Relaxed structures from a DFT study of an adlayer of CH3C on Rh(211)

They can include metastable forms and reference structures, such as a clean host or a free molecule. Learned potentials proposed many of the starting structures, and made any amorphous part.

A slab (C28H42Rh72), relaxed in rev-vdW-DF2 with the first 36 atoms held:
142
Lattice="10.4379 0 0 -2.0876 10.227 0 0 0 25" pbc="T T F"
Rh 9.394 0.852 6
Rh 7.307 2.557 6
Rh 5.219 4.261 6
Rh 3.131 5.966 6
Rh 1.044 7.67 6
Rh -1.044 9.375 6
Rh 3.479 0 6.778
Rh 1.392 1.704 6.778
Rh -0.696 3.409 6.778
Rh 7.654 5.114 6.778
Rh 5.567 6.818 6.778
Rh 3.479 8.523 6.778
Rh 5.915 0.852 7.556
Rh 3.827 2.557 7.556
Rh 1.74 4.261 7.556
Rh -0.348 5.966 7.556
Rh 8.002 7.67 7.556
Rh 5.915 9.375 7.556
Rh 0 0 8.334
Rh 8.35 1.704 8.334
Rh 6.263 3.409 8.334
Rh 4.175 5.114 8.334
Rh 2.088 6.818 8.334
Rh 0 8.523 8.334
Rh 2.436 0.852 9.112
Rh 0.348 2.557 9.112
Rh 8.698 4.261 9.112
Rh 6.611 5.966 9.112
Rh 4.523 7.67 9.112
Rh 2.436 9.375 9.112
Rh 6.959 0 9.89
Rh 4.871 1.704 9.89
Rh 2.783 3.409 9.89
Rh 0.696 5.114 9.89
Rh -1.392 6.818 9.89
Rh 6.959 8.523 9.89
Rh 9.395 0.85 10.643
Rh 7.317 2.543 10.62
Rh 5.201 4.279 10.611
Rh 1.045 7.677 10.639
Rh 3.132 5.953 10.659
Rh -1.062 9.369 10.651
Rh 1.381 1.708 11.449
Rh -0.683 3.392 11.424
Rh 7.666 5.145 11.367
Rh 3.501 8.518 11.407
Rh 1.377 10.196 11.409
Rh 5.52 6.802 11.451
Rh 5.902 0.824 12.207
Rh 1.706 4.25 12.214
Rh -0.321 5.981 12.214
Rh 8.009 7.642 12.174
Rh 3.826 2.507 12.289
Rh 5.887 9.368 12.313
Rh 6.324 3.465 12.829
Rh 2.046 6.798 12.959
Rh -0.061 8.472 12.958
Rh 0.02 0.002 13.116
Rh 8.336 1.802 13.108
Rh 4.04 5.055 13.363
Rh 2.455 0.721 13.818
Rh 8.727 4.415 13.774
Rh 6.694 6.009 13.771
Rh 2.374 9.369 13.775
Rh 4.539 7.581 13.853
C 8.653 0.066 14.023
C 4.713 3.252 13.973
Rh 0.309 2.63 14.06
H 6.854 3.221 14.627
C 2.726 7.604 14.612
C 0.781 0.855 14.797
C 8.92 2.784 14.831
Rh 1.099 5.158 14.843
Rh 7.106 8.313 14.785
C 5.793 3.426 14.99
Rh -1.074 6.795 14.959
Rh 4.601 10.055 14.954
Rh 2.697 3.15 15.061
C 3.197 5.025 15.224
C 7.874 5.455 15.256
Rh 4.573 1.392 15.431
H 5.746 4.438 15.378
C 1.329 10.08 15.408
C 8.758 0.166 15.547
H 9.361 1.046 15.579
C 5.258 8.158 15.614
H 5.836 2.743 15.887
C 0.927 3.474 15.873
C 2.405 7.609 16.032
H 1.336 7.785 16.073
H 7.88 0.435 16.203
C 0.209 6.151 16.21
C 8.375 7.88 16.172
H 7.181 9.625 16.166
C 0.807 0.588 16.25
C 8.544 2.743 16.289
H 7.495 2.478 16.442
H -1.118 9.753 16.396
C 5.902 0.557 16.538
C 3.92 5.304 16.511
H 4.43 6.26 16.481
H 2.946 8.445 16.463
H 1.648 1.163 16.625
H 2.592 6.731 16.623
C 3.544 2.482 16.651
H 8.711 3.728 16.7
H 4.681 4.545 16.707
C 7.39 5.314 16.679
H -0.033 0.887 16.886
H 9.123 2.071 16.933
H 6.796 4.421 16.901
H 6.749 6.174 16.875
C 1.048 9.69 16.858
H 0.33 8.874 16.967
C 5.222 8.07 17.125
C 0.703 3.408 17.349
H 2.761 0.304 17.44
H 3.25 5.266 17.388
H 8.203 5.341 17.421
H 1.969 9.408 17.374
H 5.697 7.17 17.541
H 5.787 8.911 17.549
H 4.219 8.12 17.569
C 8.325 8.163 17.646
H -0.244 3.839 17.685
C 0.352 6.293 17.691
H 0.78 2.406 17.79
H 1.488 4.01 17.818
H 7.643 8.985 17.917
C 6.299 0.74 17.963
H 0.395 7.349 17.984
C 3.664 2.634 18.123
H 1.268 5.828 18.082
H -1.133 8.423 18.07
H 7.283 0.321 18.234
H 6.315 1.81 18.237
H -0.504 5.858 18.233
H 7.978 7.274 18.197
H 4.657 3.058 18.36
H 5.554 0.267 18.63
H 3.633 1.653 18.628
H 2.918 3.284 18.602

A slab (C28H42Rh72), relaxed in rev-vdW-DF2 with the first 36 atoms held:
142
Lattice="10.4379 0 0 -2.0876 10.227 0 0 0 25" pbc="T T F"
Rh 9.394 0.852 6
Rh 7.307 2.557 6
Rh 5.219 4.261 6
Rh 3.131 5.966 6
Rh 1.044 7.67 6
Rh -1.044 9.375 6
Rh 3.479 0 6.778
Rh 1.392 1.704 6.778
Rh -0.696 3.409 6.778
Rh 7.654 5.114 6.778
Rh 5.567 6.818 6.778
Rh 3.479 8.523 6.778
Rh 5.915 0.852 7.556
Rh 3.827 2.557 7.556
Rh 1.74 4.261 7.556
Rh -0.348 5.966 7.556
Rh 8.002 7.67 7.556
Rh 5.915 9.375 7.556
Rh 0 0 8.334
Rh 8.35 1.704 8.334
Rh 6.263 3.409 8.334
Rh 4.175 5.114 8.334
Rh 2.088 6.818 8.334
Rh 0 8.523 8.334
Rh 2.436 0.852 9.112
Rh 0.348 2.557 9.112
Rh 8.698 4.261 9.112
Rh 6.611 5.966 9.112
Rh 4.523 7.67 9.112
Rh 2.436 9.375 9.112
Rh 6.959 0 9.89
Rh 4.871 1.704 9.89
Rh 2.783 3.409 9.89
Rh 0.696 5.114 9.89
Rh -1.392 6.818 9.89
Rh 6.959 8.523 9.89
Rh 5.216 4.255 10.64
Rh 3.132 5.955 10.632
Rh 1.047 7.68 10.623
Rh 9.394 0.836 10.679
Rh 7.319 2.549 10.655
Rh -1.062 9.386 10.665
Rh -0.687 3.387 11.442
Rh 7.641 5.103 11.387
Rh 5.548 6.819 11.411
Rh 3.49 8.502 11.405
Rh 1.367 10.212 11.394
Rh 1.366 1.707 11.457
Rh -0.336 6.008 12.14
Rh 5.928 0.855 12.208
Rh 3.856 2.536 12.192
Rh 8.009 7.708 12.228
Rh 5.89 9.329 12.243
Rh 1.725 4.23 12.31
Rh 6.271 3.362 12.952
Rh 2.036 6.857 13.039
Rh -0.038 8.509 12.95
Rh 8.31 1.637 13.138
Rh 4.25 5.057 13.082
Rh 8.331 10.207 13.318
Rh 8.706 4.541 13.731
Rh 2.406 9.45 13.733
Rh 2.578 0.86 13.779
Rh 6.685 5.985 13.75
Rh 0.263 2.562 14.02
C 2.474 5.145 13.991
Rh 4.467 7.583 13.98
C 8.786 2.849 14.611
C 8.879 0.323 14.729
C 2.619 7.782 14.699
Rh 6.837 8.487 14.736
Rh 4.777 10.119 14.741
C 0.937 0.854 14.826
C 5.054 5.831 14.765
Rh 5.02 1.767 14.933
Rh 2.782 3.208 14.879
Rh 0.474 5.22 14.864
Rh -1.367 7.166 14.948
C 3.804 0.228 15.312
C 7.912 5.546 15.286
C 2.576 5.279 15.509
H 3.279 6.09 15.576
C 0.848 3.381 15.705
H 7.105 3.423 15.7
C 5.121 8.437 15.756
C 8.025 2.855 15.85
H 7.627 1.847 16.002
C 2.212 7.826 16.105
H 1.15 8.071 16.121
C 1.295 0.537 16.229
C 9.159 0.597 16.198
C 6.258 1.037 16.204
C 4.076 2.795 16.234
H 5.544 4.42 16.222
H 2.98 4.465 16.17
H 1.7 5.545 16.163
C 5.197 5.456 16.189
C -0.169 6.426 16.22
C 8.045 8.15 16.204
H -0.496 9.713 16.235
H 2.126 1.202 16.425
H 9.598 1.554 16.455
H 2.799 8.618 16.535
H 7.757 10.056 16.477
H 5.947 6.112 16.61
C 3.758 0.033 16.836
H 8.307 0.386 16.831
H 8.561 3.132 16.757
C 7.854 5.287 16.787
H 2.392 6.99 16.783
H 4.34 5.553 16.862
H 0.634 0.708 17.075
H 8.85 4.964 17.099
C 0.715 3.326 17.197
H 7.15 4.542 17.157
C 4.945 8.163 17.227
H 0.999 9.497 17.236
H 2.669 10.015 17.197
H 3.493 0.957 17.341
H 7.622 6.202 17.329
H -0.316 3.513 17.544
H 4.131 7.47 17.469
C 6.43 1.271 17.694
H 1.048 2.386 17.657
C 4.082 3.179 17.693
H 1.329 4.118 17.66
C 0.137 6.562 17.685
H 5.846 7.725 17.671
C 8.138 8.416 17.684
H 4.74 9.088 17.783
H 6.72 2.317 17.876
H 3.395 4.014 17.915
H -1.373 8.964 17.92
H 1.058 6.037 17.993
H 0.249 7.613 17.992
H 5.075 3.474 18.061
H 7.304 9.017 18.072
H 7.213 0.653 18.163
H 5.511 1.101 18.264
H 3.738 2.355 18.339
H -0.671 6.138 18.299
H 8.184 7.5 18.288
